Relaxed structures from a DFT study of an adlayer of C2H5 on Mo(110)

They can include metastable forms and reference structures, such as a clean host or a free molecule. Learned potentials proposed many of the starting structures, and made any amorphous part.

A slab (C8H20Mo64), relaxed in rev-vdW-DF2 with the first 32 atoms held:
92
Lattice="10.9074 0 0 -3.6358 10.2836 0 0 0 25" pbc="T T F"
Mo 0 0 6
Mo 2.727 0 6
Mo 5.454 0 6
Mo 8.181 0 6
Mo -0.909 2.571 6
Mo 1.818 2.571 6
Mo 4.545 2.571 6
Mo 7.272 2.571 6
Mo -1.818 5.142 6
Mo 0.909 5.142 6
Mo 3.636 5.142 6
Mo 6.363 5.142 6
Mo -2.727 7.713 6
Mo 0 7.713 6
Mo 2.727 7.713 6
Mo 5.454 7.713 6
Mo 0.909 1.285 8.226
Mo 3.636 1.285 8.226
Mo 6.363 1.285 8.226
Mo 9.089 1.285 8.226
Mo 0 3.856 8.226
Mo 2.727 3.856 8.226
Mo 5.454 3.856 8.226
Mo 8.181 3.856 8.226
Mo -0.909 6.427 8.226
Mo 1.818 6.427 8.226
Mo 4.545 6.427 8.226
Mo 7.272 6.427 8.226
Mo -1.818 8.998 8.226
Mo 0.909 8.998 8.226
Mo 3.636 8.998 8.226
Mo 6.363 8.998 8.226
Mo 8.168 -0.001 10.447
Mo 5.458 7.72 10.444
Mo 0.002 0.01 10.475
Mo 2.728 0.007 10.475
Mo -0.9 2.565 10.456
Mo 1.792 2.566 10.453
Mo 4.543 2.572 10.488
Mo 7.276 2.574 10.46
Mo -1.818 5.149 10.482
Mo 3.644 5.131 10.457
Mo 6.336 5.142 10.459
Mo 0.906 5.15 10.455
Mo -2.722 7.708 10.463
Mo -0.011 7.705 10.467
Mo 2.721 7.713 10.47
Mo 1.814 10.28 10.464
Mo 1.782 6.472 12.549
Mo 6.395 1.227 12.621
Mo 3.584 1.312 12.585
Mo 9.082 1.31 12.637
Mo -0.003 3.822 12.606
Mo 2.74 3.883 12.624
Mo 8.134 3.877 12.553
Mo 4.541 6.434 12.645
Mo 7.281 6.459 12.622
Mo 3.691 8.945 12.594
Mo -1.878 8.957 12.61
Mo 6.293 9.012 12.581
Mo 0.893 1.27 12.711
Mo 5.444 3.873 12.683
Mo -0.92 6.425 12.705
Mo 0.929 9.044 12.683
C 4.835 0.454 14.343
C -0.329 2.141 14.416
C 4.24 4.746 14.395
C -2.145 7.258 14.419
H 5.818 0.968 14.617
H 6.054 3.408 14.621
H 1.475 0.809 14.677
H 4.047 1.195 14.69
H 9.527 1.821 14.695
H -0.318 3.245 14.674
H 3.192 4.393 14.664
H 4.228 5.84 14.695
H -0.31 5.962 14.669
H 7.708 6.924 14.679
H -2.144 8.355 14.701
H 1.142 8.469 14.654
C 5.266 3.991 15.23
C 1.083 9.477 15.205
C 0.686 1.397 15.275
C -1.142 6.484 15.268
H 5.882 4.667 15.841
H -1.621 5.661 15.818
H 0.131 9.454 15.755
H 0.211 0.623 15.896
H 1.288 2.078 15.895
H 4.803 3.216 15.86
H 1.925 9.388 15.909
H -0.586 7.129 15.966

A slab (C8H20Mo64), relaxed in rev-vdW-DF2 with the first 32 atoms held:
92
Lattice="10.9074 0 0 -3.6358 10.2836 0 0 0 25" pbc="T T F"
Mo 0 0 6
Mo 2.727 0 6
Mo 5.454 0 6
Mo 8.181 0 6
Mo -0.909 2.571 6
Mo 1.818 2.571 6
Mo 4.545 2.571 6
Mo 7.272 2.571 6
Mo -1.818 5.142 6
Mo 0.909 5.142 6
Mo 3.636 5.142 6
Mo 6.363 5.142 6
Mo -2.727 7.713 6
Mo 0 7.713 6
Mo 2.727 7.713 6
Mo 5.454 7.713 6
Mo 0.909 1.285 8.226
Mo 3.636 1.285 8.226
Mo 6.363 1.285 8.226
Mo 9.089 1.285 8.226
Mo 0 3.856 8.226
Mo 2.727 3.856 8.226
Mo 5.454 3.856 8.226
Mo 8.181 3.856 8.226
Mo -0.909 6.427 8.226
Mo 1.818 6.427 8.226
Mo 4.545 6.427 8.226
Mo 7.272 6.427 8.226
Mo -1.818 8.998 8.226
Mo 0.909 8.998 8.226
Mo 3.636 8.998 8.226
Mo 6.363 8.998 8.226
Mo 2.707 0.014 10.44
Mo 8.161 0.014 10.44
Mo 0.889 5.156 10.44
Mo 6.343 5.156 10.44
Mo 0.002 0.005 10.477
Mo 5.455 0.005 10.477
Mo -0.901 2.565 10.46
Mo 1.814 2.568 10.477
Mo 4.553 2.565 10.46
Mo 7.268 2.568 10.477
Mo -1.816 5.147 10.477
Mo 3.637 5.147 10.477
Mo -2.719 7.707 10.46
Mo -0.004 7.71 10.477
Mo 2.735 7.707 10.46
Mo 5.45 7.71 10.477
Mo 3.654 1.322 12.615
Mo 9.108 1.321 12.615
Mo -0.028 3.827 12.615
Mo 5.426 3.827 12.615
Mo 2.678 3.891 12.56
Mo 8.132 3.89 12.559
Mo 1.836 6.464 12.615
Mo 7.29 6.463 12.615
Mo -1.846 8.968 12.616
Mo 0.86 9.033 12.56
Mo 3.608 8.969 12.615
Mo 6.314 9.033 12.559
Mo 0.916 1.28 12.704
Mo 6.37 1.28 12.704
Mo -0.902 6.421 12.704
Mo 4.552 6.422 12.704
C -0.304 2.141 14.41
C 5.151 2.144 14.409
C -2.122 7.282 14.41
C 3.333 7.286 14.409
H 1.533 0.846 14.662
H 6.985 0.846 14.662
H 4.11 1.788 14.681
H 9.561 1.787 14.68
H -0.315 3.241 14.682
H 5.136 3.245 14.68
H -0.285 5.988 14.662
H 5.167 5.987 14.662
H 2.291 6.93 14.681
H 7.743 6.929 14.68
H -2.133 8.383 14.682
H 3.318 8.386 14.68
C 0.726 1.408 15.261
C 6.185 1.417 15.261
C -1.092 6.549 15.261
C 4.366 6.558 15.261
H 0.27 0.617 15.875
H 5.731 0.633 15.887
H 1.313 2.097 15.888
H 6.777 2.111 15.877
H -1.549 5.758 15.875
H 3.913 5.774 15.886
H -0.506 7.238 15.889
H 4.959 7.252 15.877

A slab (C8H20Mo64), relaxed in rev-vdW-DF2 with the first 32 atoms held:
92
Lattice="10.9074 0 0 -3.6358 10.2836 0 0 0 25" pbc="T T F"
Mo 0 0 6
Mo 2.727 0 6
Mo 5.454 0 6
Mo 8.181 0 6
Mo -0.909 2.571 6
Mo 1.818 2.571 6
Mo 4.545 2.571 6
Mo 7.272 2.571 6
Mo -1.818 5.142 6
Mo 0.909 5.142 6
Mo 3.636 5.142 6
Mo 6.363 5.142 6
Mo -2.727 7.713 6
Mo 0 7.713 6
Mo 2.727 7.713 6
Mo 5.454 7.713 6
Mo 0.909 1.285 8.226
Mo 3.636 1.285 8.226
Mo 6.363 1.285 8.226
Mo 9.089 1.285 8.226
Mo 0 3.856 8.226
Mo 2.727 3.856 8.226
Mo 5.454 3.856 8.226
Mo 8.181 3.856 8.226
Mo -0.909 6.427 8.226
Mo 1.818 6.427 8.226
Mo 4.545 6.427 8.226
Mo 7.272 6.427 8.226
Mo -1.818 8.998 8.226
Mo 0.909 8.998 8.226
Mo 3.636 8.998 8.226
Mo 6.363 8.998 8.226
Mo -0.003 0.005 10.481
Mo 2.724 0.013 10.456
Mo -0.902 2.564 10.46
Mo 1.792 2.568 10.456
Mo 4.542 2.576 10.481
Mo 7.269 2.584 10.456
Mo -1.821 5.147 10.481
Mo 3.643 5.135 10.46
Mo 6.337 5.139 10.456
Mo 0.906 5.155 10.456
Mo -2.72 7.706 10.46
Mo -0.025 7.71 10.456
Mo 2.724 7.718 10.481
Mo 5.451 7.726 10.457
Mo 1.825 10.277 10.46
Mo 4.519 10.281 10.456
Mo 3.583 1.311 12.555
Mo 6.359 1.256 12.616
Mo 9.094 1.327 12.621
Mo -0.004 3.828 12.616
Mo 2.731 3.898 12.621
Mo 8.128 3.882 12.555
Mo 4.541 6.399 12.616
Mo 1.765 6.453 12.555
Mo 7.276 6.469 12.621
Mo -1.822 8.97 12.616
Mo 0.913 9.04 12.621
Mo 6.31 9.024 12.555
Mo 0.899 1.284 12.702
Mo 5.444 3.854 12.702
Mo -0.919 6.426 12.702
Mo 3.626 8.997 12.702
C -0.315 2.148 14.41
C 4.23 4.718 14.41
C -2.133 7.289 14.41
C 2.411 9.861 14.41
H 6.037 0.676 14.685
H 1.503 0.829 14.662
H 9.544 1.802 14.678
H -0.325 3.247 14.684
H 6.048 3.4 14.662
H 3.182 4.372 14.678
H 4.221 5.817 14.685
H -0.314 5.971 14.663
H 7.727 6.944 14.679
H -2.142 8.389 14.684
H 4.23 8.544 14.663
H 1.363 9.515 14.678
C 0.708 1.408 15.262
C 5.253 3.978 15.262
C -1.109 6.549 15.262
C 3.435 9.121 15.263
H 0.245 0.628 15.886
H 1.308 2.093 15.879
H 4.79 3.198 15.885
H 5.852 4.663 15.88
H -1.573 5.77 15.886
H -0.51 7.234 15.88
H 2.972 8.341 15.886
H 4.034 9.807 15.88

A slab (C8H20Mo64), relaxed in rev-vdW-DF2 with the first 32 atoms held:
92
Lattice="10.9074 0 0 -3.6358 10.2836 0 0 0 25" pbc="T T F"
Mo 0 0 6
Mo 2.727 0 6
Mo 5.454 0 6
Mo 8.181 0 6
Mo -0.909 2.571 6
Mo 1.818 2.571 6
Mo 4.545 2.571 6
Mo 7.272 2.571 6
Mo -1.818 5.142 6
Mo 0.909 5.142 6
Mo 3.636 5.142 6
Mo 6.363 5.142 6
Mo -2.727 7.713 6
Mo 0 7.713 6
Mo 2.727 7.713 6
Mo 5.454 7.713 6
Mo 0.909 1.285 8.226
Mo 3.636 1.285 8.226
Mo 6.363 1.285 8.226
Mo 9.089 1.285 8.226
Mo 0 3.856 8.226
Mo 2.727 3.856 8.226
Mo 5.454 3.856 8.226
Mo 8.181 3.856 8.226
Mo -0.909 6.427 8.226
Mo 1.818 6.427 8.226
Mo 4.545 6.427 8.226
Mo 7.272 6.427 8.226
Mo -1.818 8.998 8.226
Mo 0.909 8.998 8.226
Mo 3.636 8.998 8.226
Mo 6.363 8.998 8.226
Mo 0.011 0.003 10.426
Mo 3.639 5.145 10.434
Mo 2.714 0.022 10.464
Mo 1.832 2.568 10.458
Mo 4.539 2.572 10.485
Mo 7.274 2.576 10.463
Mo 9.997 2.571 10.469
Mo 0.916 5.149 10.466
Mo 6.352 5.129 10.468
Mo -1.814 5.156 10.465
Mo -2.727 7.717 10.466
Mo -0.012 7.718 10.482
Mo 2.744 7.706 10.474
Mo 5.452 7.707 10.461
Mo 1.814 10.272 10.462
Mo 4.547 10.27 10.471
Mo -0.048 3.868 12.55
Mo 0.909 8.98 12.548
Mo 0.906 1.279 12.645
Mo 6.426 1.315 12.595
Mo 9.167 1.266 12.583
Mo 2.713 3.849 12.638
Mo 5.42 3.934 12.613
Mo 1.831 6.408 12.574
Mo 7.325 6.431 12.61
Mo 4.584 6.458 12.649
Mo -1.866 8.969 12.625
Mo 6.297 9.028 12.617
Mo 3.625 1.282 12.683
Mo 8.149 3.823 12.692
Mo -0.906 6.426 12.702
Mo 3.623 9.005 12.709
C 2.401 2.125 14.392
C 6.654 3.011 14.352
C -2.099 7.298 14.417
C 4.842 8.155 14.423
H 4.25 0.835 14.611
H 6.468 1.913 14.607
H 1.363 1.767 14.683
H 2.386 3.226 14.676
H 5.71 3.531 14.711
H 8.788 3.789 14.653
H -0.255 6.021 14.682
H 7.781 6.912 14.699
H 4.896 7.058 14.703
H -2.153 8.403 14.675
H 5.876 8.546 14.681
H 2.993 9.41 14.703
C 3.447 1.396 15.225
C 7.822 3.502 15.21
C -1.031 6.625 15.275
C 3.806 8.861 15.294
H 3.007 0.594 15.836
H 7.544 4.396 15.789
H -0.423 7.362 15.819
H 4.035 2.082 15.853
H 8.19 2.715 15.887
H 3.239 8.149 15.913
H 4.255 9.648 15.918
H -1.45 5.888 15.976

A slab (C10H25Mo64), relaxed in rev-vdW-DF2 with the first 32 atoms held:
99
Lattice="10.9074 0 0 -3.6358 10.2836 0 0 0 25" pbc="T T F"
Mo 0 0 6
Mo 2.727 0 6
Mo 5.454 0 6
Mo 8.181 0 6
Mo -0.909 2.571 6
Mo 1.818 2.571 6
Mo 4.545 2.571 6
Mo 7.272 2.571 6
Mo -1.818 5.142 6
Mo 0.909 5.142 6
Mo 3.636 5.142 6
Mo 6.363 5.142 6
Mo -2.727 7.713 6
Mo 0 7.713 6
Mo 2.727 7.713 6
Mo 5.454 7.713 6
Mo 0.909 1.285 8.226
Mo 3.636 1.285 8.226
Mo 6.363 1.285 8.226
Mo 9.089 1.285 8.226
Mo 0 3.856 8.226
Mo 2.727 3.856 8.226
Mo 5.454 3.856 8.226
Mo 8.181 3.856 8.226
Mo -0.909 6.427 8.226
Mo 1.818 6.427 8.226
Mo 4.545 6.427 8.226
Mo 7.272 6.427 8.226
Mo -1.818 8.998 8.226
Mo 0.909 8.998 8.226
Mo 3.636 8.998 8.226
Mo 6.363 8.998 8.226
Mo 2.751 0.001 10.448
Mo 1.816 2.563 10.445
Mo 5.445 0.011 10.454
Mo 4.548 2.571 10.482
Mo 7.294 2.573 10.453
Mo 9.992 2.581 10.461
Mo 6.362 5.135 10.476
Mo 9.075 5.13 10.476
Mo 0.911 5.152 10.467
Mo 3.632 5.153 10.47
Mo -2.724 7.706 10.469
Mo -0.002 7.704 10.458
Mo 2.743 7.72 10.456
Mo 5.467 7.713 10.473
Mo 4.547 10.276 10.453
Mo 7.268 10.274 10.481
Mo 0.958 1.26 12.548
Mo 3.681 8.951 12.547
Mo 6.355 1.268 12.622
Mo 9.078 1.304 12.607
Mo 0.016 3.793 12.606
Mo 5.502 3.83 12.586
Mo 2.714 3.875 12.61
Mo 1.753 6.46 12.65
Mo 7.358 6.465 12.617
Mo -1.818 8.969 12.615
Mo 0.932 9.034 12.605
Mo 3.645 1.272 12.683
Mo 8.192 3.875 12.71
Mo -0.816 6.443 12.677
Mo 4.506 6.384 12.674
Mo 6.372 9 12.699
C 4.855 0.414 14.399
C 9.388 2.956 14.412
C 4.269 4.678 14.353
C 7.586 8.177 14.41
H 3.027 1.72 14.64
H 3.274 4.183 14.617
H 5.899 0.78 14.667
H 9.34 1.851 14.666
H -0.462 3.222 14.697
H 5.036 3.921 14.706
H 7.62 4.338 14.675
C 0.371 6.156 14.653
H 1.503 6.325 14.695
H 4.311 6.94 14.678
H 7.601 7.079 14.694
H -2.275 8.531 14.66
H 5.754 9.461 14.686
H 1.254 9.603 14.68
H 0.299 5.105 14.99
C 3.822 1.147 15.245
C 4.41 5.934 15.219
C 8.388 3.721 15.271
C 6.587 8.939 15.277
H -0.119 8.117 15.527
H 5.388 5.962 15.723
C -0.194 7.047 15.773
H 7.069 9.757 15.832
H 3.218 0.457 15.854
H 4.276 1.922 15.881
H 7.764 3.051 15.882
H 8.88 4.473 15.906
H -1.259 6.827 15.949
H 3.607 6.006 15.973
H 6.041 8.283 15.973
H 0.334 6.879 16.731

A slab (C10H25Mo64), relaxed in rev-vdW-DF2 with the first 32 atoms held:
99
Lattice="10.9074 0 0 -3.6358 10.2836 0 0 0 25" pbc="T T F"
Mo 0 0 6
Mo 2.727 0 6
Mo 5.454 0 6
Mo 8.181 0 6
Mo -0.909 2.571 6
Mo 1.818 2.571 6
Mo 4.545 2.571 6
Mo 7.272 2.571 6
Mo -1.818 5.142 6
Mo 0.909 5.142 6
Mo 3.636 5.142 6
Mo 6.363 5.142 6
Mo -2.727 7.713 6
Mo 0 7.713 6
Mo 2.727 7.713 6
Mo 5.454 7.713 6
Mo 0.909 1.285 8.226
Mo 3.636 1.285 8.226
Mo 6.363 1.285 8.226
Mo 9.089 1.285 8.226
Mo 0 3.856 8.226
Mo 2.727 3.856 8.226
Mo 5.454 3.856 8.226
Mo 8.181 3.856 8.226
Mo -0.909 6.427 8.226
Mo 1.818 6.427 8.226
Mo 4.545 6.427 8.226
Mo 7.272 6.427 8.226
Mo -1.818 8.998 8.226
Mo 0.909 8.998 8.226
Mo 3.636 8.998 8.226
Mo 6.363 8.998 8.226
Mo -0.883 2.576 10.449
Mo 4.538 2.575 10.438
Mo 2.731 7.686 10.448
Mo 8.173 7.718 10.447
Mo 5.456 0.003 10.476
Mo 8.174 0.005 10.451
Mo 1.818 2.576 10.48
Mo 7.27 2.567 10.476
Mo -1.818 5.145 10.478
Mo 0.923 5.131 10.495
Mo 3.63 5.139 10.48
Mo 6.36 5.155 10.469
Mo -0.004 7.712 10.478
Mo 5.471 7.715 10.454
Mo -0.922 10.282 10.469
Mo 7.275 10.266 10.454
Mo 6.426 8.953 12.546
Mo 0.851 1.318 12.61
Mo 3.643 1.27 12.607
Mo 9.068 1.254 12.616
Mo 8.22 3.832 12.577
Mo 5.474 3.854 12.605
Mo -0.891 6.413 12.563
Mo 4.495 6.472 12.609
Mo 0.945 8.969 12.577
Mo 3.658 9.027 12.617
Mo 6.379 1.274 12.675
Mo -0.007 3.836 12.716
Mo 2.777 3.826 12.661
Mo 1.831 6.438 12.715
Mo 7.271 6.386 12.704
Mo -1.779 9.013 12.704
C 7.597 0.412 14.39
C 6.997 4.672 14.378
C -0.256 9.841 14.377
C 1.015 2.836 14.501
C 3.113 5.782 14.488
H 3.519 0.665 14.624
H 6 4.172 14.624
H 8.643 0.761 14.665
H 0.944 1.724 14.711
H 5.766 1.706 14.659
H -0.671 4.319 14.688
H 4.138 6.218 14.702
H 1.159 6.889 14.685
H 6.953 6.943 14.68
H -2.41 9.123 14.679
H 3.98 9.592 14.665
H 7.756 3.93 14.755
H 3.21 4.729 14.836
H 0.698 9.373 14.752
H 2.034 3.098 14.855
C 7.105 5.945 15.228
C -1.419 9.314 15.227
C 6.569 1.139 15.251
C -0.06 3.565 15.301
C 2.067 6.544 15.296
H -0.811 2.876 15.714
H 8.084 6.018 15.723
H 2.472 7.469 15.73
H -1.161 8.367 15.722
H 5.987 0.446 15.879
H 7.027 1.919 15.879
H 6.305 5.997 15.986
H -1.735 10.051 15.985
H 0.367 4.181 16.107
H 1.619 5.922 16.087

A slab (C10H25Mo64), relaxed in rev-vdW-DF2 with the first 32 atoms held:
99
Lattice="10.9074 0 0 -3.6358 10.2836 0 0 0 25" pbc="T T F"
Mo 0 0 6
Mo 2.727 0 6
Mo 5.454 0 6
Mo 8.181 0 6
Mo -0.909 2.571 6
Mo 1.818 2.571 6
Mo 4.545 2.571 6
Mo 7.272 2.571 6
Mo -1.818 5.142 6
Mo 0.909 5.142 6
Mo 3.636 5.142 6
Mo 6.363 5.142 6
Mo -2.727 7.713 6
Mo 0 7.713 6
Mo 2.727 7.713 6
Mo 5.454 7.713 6
Mo 0.909 1.285 8.226
Mo 3.636 1.285 8.226
Mo 6.363 1.285 8.226
Mo 9.089 1.285 8.226
Mo 0 3.856 8.226
Mo 2.727 3.856 8.226
Mo 5.454 3.856 8.226
Mo 8.181 3.856 8.226
Mo -0.909 6.427 8.226
Mo 1.818 6.427 8.226
Mo 4.545 6.427 8.226
Mo 7.272 6.427 8.226
Mo -1.818 8.998 8.226
Mo 0.909 8.998 8.226
Mo 3.636 8.998 8.226
Mo 6.363 8.998 8.226
Mo 0.003 0.007 10.475
Mo 2.726 0.01 10.458
Mo -0.907 2.572 10.456
Mo 1.813 2.562 10.469
Mo 4.543 2.57 10.487
Mo 7.27 2.568 10.456
Mo 0.912 5.145 10.472
Mo 3.636 5.131 10.469
Mo 6.354 5.138 10.455
Mo -1.804 5.16 10.455
Mo -2.723 7.709 10.455
Mo -0.027 7.712 10.453
Mo 2.723 7.715 10.487
Mo 5.452 7.714 10.458
Mo 1.828 10.271 10.462
Mo 4.515 10.275 10.457
Mo 3.599 1.334 12.56
Mo 9.156 1.271 12.605
Mo -0.067 3.808 12.599
Mo 8.127 3.854 12.578
Mo 4.589 6.366 12.618
Mo 1.765 6.454 12.569
Mo 7.257 6.477 12.62
Mo -1.826 8.965 12.607
Mo 0.913 9.024 12.623
Mo 6.316 9.017 12.562
Mo 0.913 1.28 12.709
Mo 6.387 1.305 12.681
Mo 5.499 3.817 12.669
Mo 2.76 3.888 12.684
Mo -0.924 6.403 12.7
Mo 3.615 9.027 12.691
C -0.316 2.104 14.426
C 2.935 5.614 14.354
C -2.14 7.272 14.41
C 6.76 3.168 14.469
C 2.364 9.746 14.459
H 7.83 3.6 14.556
H 3.936 6.064 14.647
H 4.244 8.486 14.609
H 1.522 0.825 14.698
H 9.541 1.744 14.668
H 6.982 2.083 14.677
H -0.339 3.199 14.708
H -0.335 5.938 14.66
H 2.188 6.415 14.659
H 7.717 6.954 14.689
H -2.126 8.375 14.672
H 1.344 9.286 14.679
H 5.875 0.5 14.834
H 2.86 3.381 14.753
C 2.669 4.394 15.242
C 3.441 9.014 15.248
C 0.683 1.339 15.289
C -1.121 6.525 15.264
H 1.625 4.383 15.585
H 5.771 4.767 15.601
C 6.051 3.708 15.724
H 0.203 0.513 15.835
H 5.138 3.128 15.92
H -1.591 5.75 15.887
H -0.517 7.205 15.884
H 3.036 8.196 15.865
H 4.032 9.701 15.87
H 1.223 1.99 15.993
H 3.338 4.367 16.117
H 6.695 3.632 16.62

A slab (C10H25Mo64), relaxed in rev-vdW-DF2 with the first 32 atoms held:
99
Lattice="10.9074 0 0 -3.6358 10.2836 0 0 0 25" pbc="T T F"
Mo 0 0 6
Mo 2.727 0 6
Mo 5.454 0 6
Mo 8.181 0 6
Mo -0.909 2.571 6
Mo 1.818 2.571 6
Mo 4.545 2.571 6
Mo 7.272 2.571 6
Mo -1.818 5.142 6
Mo 0.909 5.142 6
Mo 3.636 5.142 6
Mo 6.363 5.142 6
Mo -2.727 7.713 6
Mo 0 7.713 6
Mo 2.727 7.713 6
Mo 5.454 7.713 6
Mo 0.909 1.285 8.226
Mo 3.636 1.285 8.226
Mo 6.363 1.285 8.226
Mo 9.089 1.285 8.226
Mo 0 3.856 8.226
Mo 2.727 3.856 8.226
Mo 5.454 3.856 8.226
Mo 8.181 3.856 8.226
Mo -0.909 6.427 8.226
Mo 1.818 6.427 8.226
Mo 4.545 6.427 8.226
Mo 7.272 6.427 8.226
Mo -1.818 8.998 8.226
Mo 0.909 8.998 8.226
Mo 3.636 8.998 8.226
Mo 6.363 8.998 8.226
Mo 0.015 0.008 10.469
Mo 2.735 0.005 10.478
Mo 5.449 0.003 10.46
Mo 1.812 2.57 10.473
Mo 4.561 2.564 10.494
Mo 7.268 2.567 10.467
Mo 9.997 2.572 10.453
Mo 3.641 5.121 10.456
Mo 6.349 5.124 10.455
Mo -1.795 5.16 10.453
Mo 0.908 5.156 10.454
Mo -2.726 7.714 10.469
Mo -0.004 7.713 10.471
Mo 2.713 7.707 10.472
Mo 5.461 7.707 10.46
Mo 4.536 10.273 10.453
Mo 3.587 1.304 12.596
Mo 9.135 1.294 12.61
Mo -0.033 3.807 12.602
Mo 2.723 3.849 12.576
Mo 8.132 3.861 12.584
Mo 1.83 6.427 12.559
Mo 4.612 6.44 12.616
Mo 7.318 6.438 12.601
Mo -1.882 8.944 12.596
Mo 3.616 9.041 12.588
Mo 0.909 1.248 12.705
Mo 6.439 1.297 12.67
Mo 5.461 3.88 12.701
Mo -0.891 6.39 12.688
Mo 0.954 9.02 12.698
Mo 6.277 8.995 12.68
C 4.624 0.366 14.448
C -0.301 2.14 14.416
C 6.747 3.172 14.445
C -2.101 7.199 14.405
C 4.75 8.187 14.38
H 4.603 7.09 14.647
H 3.837 1.124 14.742
H 9.566 1.786 14.692
H -0.333 3.248 14.656
H 7.758 3.642 14.668
H 4.819 4.32 14.686
H -0.263 5.915 14.665
H 7.753 6.859 14.655
H -2.092 8.293 14.695
H 0.924 8.377 14.671
H 3.779 8.661 14.718
H 6.825 9.094 14.695
H 1.476 0.807 14.752
H 5.584 0.807 14.786
H 6.909 2.112 14.77
C 5.879 8.761 15.24
C 0.769 9.362 15.241
C 0.736 1.466 15.317
C 5.67 3.847 15.289
C -1.111 6.411 15.259
H -0.253 9.305 15.639
H 1.362 2.206 15.836
H -1.596 5.572 15.778
H 5.541 9.663 15.77
H 5.156 3.13 15.948
H 6.062 4.687 15.882
H 0.277 0.781 16.048
H -0.58 7.04 15.989
H 6.258 8.024 15.968
H 1.493 9.262 16.068

A slab (C12H30Mo64), relaxed in rev-vdW-DF2 with the first 32 atoms held:
106
Lattice="10.9074 0 0 -3.6358 10.2836 0 0 0 25" pbc="T T F"
Mo 0 0 6
Mo 2.727 0 6
Mo 5.454 0 6
Mo 8.181 0 6
Mo -0.909 2.571 6
Mo 1.818 2.571 6
Mo 4.545 2.571 6
Mo 7.272 2.571 6
Mo -1.818 5.142 6
Mo 0.909 5.142 6
Mo 3.636 5.142 6
Mo 6.363 5.142 6
Mo -2.727 7.713 6
Mo 0 7.713 6
Mo 2.727 7.713 6
Mo 5.454 7.713 6
Mo 0.909 1.285 8.226
Mo 3.636 1.285 8.226
Mo 6.363 1.285 8.226
Mo 9.089 1.285 8.226
Mo 0 3.856 8.226
Mo 2.727 3.856 8.226
Mo 5.454 3.856 8.226
Mo 8.181 3.856 8.226
Mo -0.909 6.427 8.226
Mo 1.818 6.427 8.226
Mo 4.545 6.427 8.226
Mo 7.272 6.427 8.226
Mo -1.818 8.998 8.226
Mo 0.909 8.998 8.226
Mo 3.636 8.998 8.226
Mo 6.363 8.998 8.226
Mo 0.906 5.141 10.447
Mo 3.628 5.116 10.444
Mo 9.08 5.114 10.443
Mo -2.712 7.736 10.448
Mo 2.735 7.735 10.44
Mo 0.012 0.003 10.48
Mo 2.721 0.003 10.51
Mo 5.462 0.003 10.473
Mo 8.174 0.013 10.489
Mo 1.823 2.575 10.476
Mo 4.545 2.559 10.479
Mo 7.276 2.572 10.472
Mo 9.999 2.564 10.474
Mo 6.36 5.141 10.451
Mo 0.008 7.721 10.457
Mo 5.465 7.719 10.456
Mo 3.61 1.324 12.598
Mo 9.069 1.327 12.593
Mo 5.482 3.948 12.586
Mo 0.033 3.952 12.589
Mo 1.846 6.38 12.582
Mo 7.289 6.377 12.583
Mo -0.919 6.47 12.578
Mo 4.529 6.478 12.586
Mo 0.951 8.917 12.646
Mo 6.363 8.903 12.623
Mo 6.373 1.239 12.697
Mo 0.906 1.271 12.69
Mo 2.769 3.867 12.701
Mo 8.222 3.87 12.696
Mo -1.807 8.949 12.7
Mo 3.64 8.96 12.655
C 1.592 4.803 14.419
C 7.032 4.787 14.413
C -0.667 7.969 14.429
C 4.736 8.041 14.445
C 4.825 0.689 14.467
C 10.254 0.772 14.501
H 1.554 5.915 14.647
H 6.987 5.898 14.646
H 4.703 6.898 14.582
H 5.843 8.222 14.623
H 3.814 1.13 14.727
H 9.253 1.232 14.749
H 6.889 1.593 14.724
H 1.421 1.652 14.737
H 3.406 3.516 14.738
H 8.874 3.54 14.725
H 0.558 4.45 14.702
H 5.999 4.426 14.693
H -0.739 6.856 14.652
H 0.391 8.194 14.727
H -2.408 9.332 14.722
H 1.143 9.931 14.838
H 6.539 10.022 14.882
C 5.897 1.433 15.264
C 0.435 1.504 15.287
C 8.093 4.14 15.303
C 2.651 4.155 15.311
C -1.651 8.726 15.312
H 5.555 2.437 15.552
H 0.111 2.514 15.573
H 2.929 8.403 15.634
C 4.015 8.584 15.693
H 3.271 4.911 15.815
H 8.688 4.896 15.839
H 4.173 9.668 15.784
H -2.272 8.053 15.925
H 7.669 3.425 16.024
H -1.143 9.459 15.957
H 2.221 3.469 16.057
H 6.196 0.877 16.169
H 0.733 0.95 16.194
H 4.388 8.112 16.621
